Relaxed structures from a DFT study of these cases:
- C in place of one Ta atom in the top plane of the Ta(110) surface
- C in place of one Ta atom 2.2 Å below the Ta(110) surface
- C in place of one Ta atom 4.6 Å below the Ta(110) surface

They can include metastable forms, forms that only their symmetry keeps from distorting, and reference structures, such as a clean host or a free molecule. Many lattices were held, and may come from another functional. Learned potentials proposed many of the starting structures, and made any amorphous part.

A slab (1 C and 47 Ta atoms), relaxed in rev-vdW-DF2 with the first 16 atoms held:
48
Lattice="8.0841 0 0 -2.6947 7.6218 0 0 0 25.2" pbc="T T F"
Ta 4.042 0 5.5
Ta 6.737 0.953 5.5
Ta 1.347 1.906 5.5
Ta 4.042 2.858 5.5
Ta -1.347 3.811 5.5
Ta 1.347 4.764 5.5
Ta 4.042 5.716 5.5
Ta -1.347 6.669 5.5
Ta 0 0 7.834
Ta 2.695 0.953 7.834
Ta 5.389 1.906 7.834
Ta 0 2.858 7.834
Ta 2.695 3.811 7.834
Ta 5.389 4.764 7.834
Ta 0 5.716 7.834
Ta 2.695 6.669 7.834
Ta 4.037 0 10.139
Ta 6.734 0.949 10.139
Ta 4.044 5.711 10.139
Ta 1.344 1.911 10.166
Ta 4.036 2.862 10.156
Ta -1.341 3.809 10.166
Ta 1.347 4.764 10.169
Ta -1.342 6.665 10.156
Ta 2.683 0.966 12.497
Ta 5.366 1.925 12.451
Ta -0.007 2.848 12.545
Ta 2.685 3.798 12.51
Ta 5.406 4.757 12.497
Ta -0.009 5.703 12.51
Ta 2.691 6.664 12.482
Ta -2.668 7.606 12.451
Ta 6.646 0.825 14.623
Ta 3.995 0.008 14.827
Ta 4.082 2.852 14.817
Ta 1.383 4.815 14.836
Ta 4.065 5.675 14.826
Ta -1.366 6.704 14.817
Ta 1.254 1.961 15.043
Ta -1.263 3.741 15.043
C -0.575 2.045 16.291
Ta -0.024 0.126 17.015
Ta 5.516 1.925 17.016
Ta 2.754 3.778 17.006
Ta -0.051 5.761 17.007
Ta 2.794 0.832 17.114
Ta 5.242 4.818 17.114
Ta 2.672 6.636 17.077

A slab (1 C and 47 Ta atoms), relaxed in rev-vdW-DF2 with the first 16 atoms held:
48
Lattice="8.0841 0 0 -2.6947 7.6218 0 0 0 25.2" pbc="T T F"
Ta 4.042 0 5.5
Ta 6.737 0.953 5.5
Ta 1.347 1.906 5.5
Ta 4.042 2.858 5.5
Ta -1.347 3.811 5.5
Ta 1.347 4.764 5.5
Ta 4.042 5.716 5.5
Ta -1.347 6.669 5.5
Ta 0 0 7.834
Ta 2.695 0.953 7.834
Ta 5.389 1.906 7.834
Ta 0 2.858 7.834
Ta 2.695 3.811 7.834
Ta 5.389 4.764 7.834
Ta 0 5.716 7.834
Ta 2.695 6.669 7.834
Ta 4.042 2.841 10.141
Ta 1.331 4.758 10.141
Ta 4.04 5.714 10.145
Ta 4.031 0.008 10.165
Ta 6.734 0.964 10.15
Ta 1.343 1.9 10.167
Ta -1.336 3.803 10.165
Ta -1.336 6.67 10.15
Ta 2.717 3.842 12.444
Ta 2.657 1 12.536
Ta 5.393 1.9 12.487
Ta 0.057 2.838 12.536
Ta 5.399 4.754 12.475
Ta -0.007 5.718 12.487
Ta 2.682 6.675 12.474
Ta 5.353 7.571 12.453
Ta 3.973 2.8 14.828
Ta 6.654 3.808 14.753
Ta 1.316 4.679 14.828
Ta 1.371 7.543 14.753
Ta 6.831 0.915 14.864
Ta 4.011 5.673 14.85
Ta -1.415 6.746 14.864
C 0.68 0.962 15.795
Ta 2.55 1.034 16.74
Ta 0.125 2.749 16.74
Ta 5.419 1.864 17.037
Ta 5.443 4.671 17.047
Ta -0.049 5.73 17.037
Ta 2.589 6.689 17.047
Ta 2.757 3.899 17.109
Ta 5.228 7.394 17.404

A slab (1 C and 47 Ta atoms), relaxed in rev-vdW-DF2 with the first 16 atoms held:
48
Lattice="8.0841 0 0 -2.6947 7.6218 0 0 0 25.2" pbc="T T F"
Ta 4.042 0 5.5
Ta 6.737 0.953 5.5
Ta 1.347 1.906 5.5
Ta 4.042 2.858 5.5
Ta -1.347 3.811 5.5
Ta 1.347 4.764 5.5
Ta 4.042 5.716 5.5
Ta -1.347 6.669 5.5
Ta 0 0 7.834
Ta 2.695 0.953 7.834
Ta 5.389 1.906 7.834
Ta 0 2.858 7.834
Ta 2.695 3.811 7.834
Ta 5.389 4.764 7.834
Ta 0 5.716 7.834
Ta 2.695 6.669 7.834
Ta 6.742 0.976 10.147
Ta 4.042 2.844 10.142
Ta -1.343 3.809 10.146
Ta 1.329 4.753 10.147
Ta 4.04 5.72 10.142
Ta -1.333 6.676 10.141
Ta 4.031 0.01 10.17
Ta 1.355 1.902 10.168
Ta 2.707 3.843 12.434
Ta 5.376 4.777 12.437
Ta 5.367 7.605 12.434
Ta 2.668 0.976 12.539
Ta 5.373 1.912 12.496
Ta -0.008 5.735 12.495
Ta 2.697 6.671 12.474
Ta 0.027 2.843 12.64
Ta 1.438 7.563 14.744
Ta 6.89 1.045 14.83
C 0.173 2.741 14.766
Ta 3.949 2.809 14.84
Ta 6.466 4.007 14.785
Ta 1.316 4.595 14.83
Ta 4.038 5.724 14.826
Ta -1.328 6.78 14.84
Ta 2.622 1.008 16.737
Ta 0.065 2.817 16.856
Ta 5.383 1.916 17.05
Ta -0.008 5.725 17.05
Ta 2.667 6.693 17.031
Ta 5.41 4.754 17.113
Ta 2.745 3.904 17.15
Ta 5.323 7.55 17.15

A slab (1 C and 47 Ta atoms), relaxed in rev-vdW-DF2 with the first 16 atoms held:
48
Lattice="8.0841 0 0 -2.6947 7.6218 0 0 0 25.2" pbc="T T F"
Ta 4.042 0 5.5
Ta 6.737 0.953 5.5
Ta 1.347 1.906 5.5
Ta 4.042 2.858 5.5
Ta -1.347 3.811 5.5
Ta 1.347 4.764 5.5
Ta 4.042 5.716 5.5
Ta -1.347 6.669 5.5
Ta 0 0 7.834
Ta 2.695 0.953 7.834
Ta 5.389 1.906 7.834
Ta 0 2.858 7.834
Ta 2.695 3.811 7.834
Ta 5.389 4.764 7.834
Ta 0 5.716 7.834
Ta 2.695 6.669 7.834
Ta 6.708 0.974 10.111
Ta -1.333 3.806 10.149
Ta 4.031 5.707 10.146
Ta -1.321 6.641 10.107
Ta 4.033 0.013 10.162
Ta 1.351 1.9 10.161
Ta 4.038 2.86 10.18
Ta 1.348 4.76 10.181
Ta 5.275 7.468 12.291
Ta 5.412 1.915 12.511
Ta 2.719 3.847 12.547
Ta 5.432 4.718 12.502
Ta 0.019 5.749 12.506
Ta 2.626 6.696 12.51
Ta 2.637 0.991 12.601
Ta 0.084 2.819 12.6
C 0.747 1.073 13.749
Ta 6.86 1.041 14.81
Ta 4.058 5.821 14.842
Ta -1.384 6.778 14.786
Ta 4.157 3.002 14.872
Ta -1.272 3.895 14.888
Ta 1.389 4.873 14.866
Ta 4.064 0.116 14.965
Ta 1.582 2.054 15.378
Ta 5.399 1.984 17.027
Ta 0.054 5.937 17
Ta 0.006 0.172 17.079
Ta 2.749 4.014 17.106
Ta 5.472 4.905 17.101
Ta 2.842 6.758 17.114
Ta -0.147 3.143 17.248

A slab (1 C and 47 Ta atoms), relaxed in rev-vdW-DF2 with the first 16 atoms held:
48
Lattice="8.0841 0 0 -2.6947 7.6218 0 0 0 25.2" pbc="T T F"
Ta 4.042 0 5.5
Ta 6.737 0.953 5.5
Ta 1.347 1.906 5.5
Ta 4.042 2.858 5.5
Ta -1.347 3.811 5.5
Ta 1.347 4.764 5.5
Ta 4.042 5.716 5.5
Ta -1.347 6.669 5.5
Ta 0 0 7.834
Ta 2.695 0.953 7.834
Ta 5.389 1.906 7.834
Ta 0 2.858 7.834
Ta 2.695 3.811 7.834
Ta 5.389 4.764 7.834
Ta 0 5.716 7.834
Ta 2.695 6.669 7.834
Ta -1.34 3.832 10.093
Ta 1.329 4.776 10.102
Ta -1.345 6.666 10.148
Ta 1.329 7.607 10.093
Ta 6.733 0.954 10.206
Ta 1.333 1.911 10.163
Ta 4.032 5.727 10.163
Ta 4.071 2.836 10.306
Ta 2.851 1.067 12.471
Ta -0.161 2.752 12.475
C 4.186 2.755 12.458
Ta 2.397 4.02 12.467
Ta 5.332 4.576 12.471
Ta 0.008 5.709 12.491
Ta 2.739 6.854 12.475
Ta -2.581 7.539 12.471
Ta 4.073 2.834 14.619
Ta 6.717 0.964 14.744
Ta 1.336 1.918 14.786
Ta 1.332 4.772 14.836
Ta 4.024 5.72 14.786
Ta -1.354 6.671 14.805
Ta -1.341 3.836 14.867
Ta 1.324 7.605 14.867
Ta 8.073 0.005 16.986
Ta 2.697 0.999 17.037
Ta 5.386 1.905 17.014
Ta 2.698 3.806 17.03
Ta 5.343 4.742 17.037
Ta -0.012 5.722 17.031
Ta 0.002 2.842 17.055
Ta 2.708 6.668 17.055

A slab (1 C and 47 Ta atoms), relaxed in rev-vdW-DF2 with the first 16 atoms held:
48
Lattice="8.0841 0 0 -2.6947 7.6218 0 0 0 25.2" pbc="T T F"
Ta 4.042 0 5.5
Ta 6.737 0.953 5.5
Ta 1.347 1.906 5.5
Ta 4.042 2.858 5.5
Ta -1.347 3.811 5.5
Ta 1.347 4.764 5.5
Ta 4.042 5.716 5.5
Ta -1.347 6.669 5.5
Ta 0 0 7.834
Ta 2.695 0.953 7.834
Ta 5.389 1.906 7.834
Ta 0 2.858 7.834
Ta 2.695 3.811 7.834
Ta 5.389 4.764 7.834
Ta 0 5.716 7.834
Ta 2.695 6.669 7.834
Ta -1.232 3.974 9.984
Ta 1.315 7.577 10.126
Ta 1.336 1.897 10.179
Ta 1.398 4.753 10.161
Ta 4.038 5.702 10.179
Ta -1.374 6.713 10.161
Ta 6.656 1.025 10.286
Ta 4.137 2.806 10.285
C 5.93 2.67 11.493
Ta 2.735 0.942 12.505
Ta -0.218 2.752 12.464
Ta 2.582 3.826 12.514
Ta 5.362 4.522 12.464
Ta -0.032 5.671 12.495
Ta 2.671 6.704 12.505
Ta -2.643 7.521 12.514
Ta 6.641 0.868 14.769
Ta 1.28 1.812 14.808
Ta 3.994 2.74 14.769
Ta 1.289 4.663 14.814
Ta 3.977 5.622 14.808
Ta -1.423 6.581 14.814
Ta 6.689 3.743 14.866
Ta 1.262 7.501 14.872
Ta 5.322 1.81 17.027
Ta 2.629 3.716 17.026
Ta -0.071 5.617 17.042
Ta 5.322 7.528 17.026
Ta 2.627 0.876 17.069
Ta -0.063 2.746 17.055
Ta 5.305 4.667 17.055
Ta 2.645 6.579 17.069
